Crystal record: ZnInGaTe2S2 (P1)

ZnInGaTe2S2 was modelled from ZnInGaTe4 (I-4; itself a constructed crystal) by replacing 50% of the Te by S in an ordered pattern.

Method
HSE06: hybrid DFT (our DFT code), gave the structure
G0W0@r2SCAN: many-body GW (VASP), at the HSE06 geometry
r2SCAN: meta-GGA DFT (our DFT code), relaxed for itself

Computing times, on virtual CPUs of a shared Intel Xeon server
Method | k-points | One run
HSE06 (our DFT code) | 3×3×3 | 3.8 min on 1 CPU
r2SCAN (our DFT code) | 6×6×6 | 3.6 min on 2 CPUs
r2SCAN+D3(BJ) (our DFT code) | 6×6×6 | 2.2 min on 2 CPUs
DD-r2SCANH (our DFT code) | 3×3×3 | 3.3 min on 1 CPU
G0W0@r2SCAN (VASP) | 3×3×3 | not given
One run is the wall time to compute the 7-atom cell from scratch, at fixed geometry with those k-points, plus any analysis of its bands, orbitals and charges, which differs between methods. One run of DD-r2SCANH (our DFT code) leaves out the run for its permittivity. Semilocal runs correct the energies, forces and stresses of HSE06 (our DFT code) for a coarse k-mesh, and a single run's time leaves them out.

The G0W0@r2SCAN gap is rough, as its basis and k-mesh aren't fully converged. Spin-orbit coupling is left out of the properties listed below, though the crystal holds Te. The formation energy's elemental references include the S8 molecule. The HSE06 k-mesh is coarse, which can put its gap about 0.05 eV off.

Properties
Method | Band gap (eV) | Formation energy (eV/atom) | Volume per atom (Å³) | Harmonic-mean electron mass (m_e)
HSE06 | 1.95 | −0.635 | 27.51 | n/a
G0W0@r2SCAN | 2.21 | n/a | n/a | n/a
r2SCAN | 1.54 | −0.652 | 27.31 | 0.171

In HSE06 the gap is direct. SOGGA in the program VASP disagrees on the formation energy, giving −0.455 eV/atom.

Stability
At 0 K, HSE06 finds no imaginary vibration at the zone centre. Its HSE06 energy of mixing from ZnInGaTe4 and ZnInGaS4 in the I-4 structure is +25 meV/atom.

Structure
The crystal is triclinic (P1). Its primitive cell in POSCAR format:
ZnInGaTe2S2
1.0
-2.755 2.7642 5.8365
2.8222 -3.0474 6.0087
2.7653 3.0578 -5.9757
Zn Ga In Te S
1 1 1 2 2
Direct
0.9718 0.9965 0.9751
0.5261 0.5011 0.0217
0.2483 0.7221 0.4704
0.4181 0.9081 0.0598
0.0906 0.1519 0.5098
0.8613 0.3523 0.9867
0.6337 0.6179 0.4765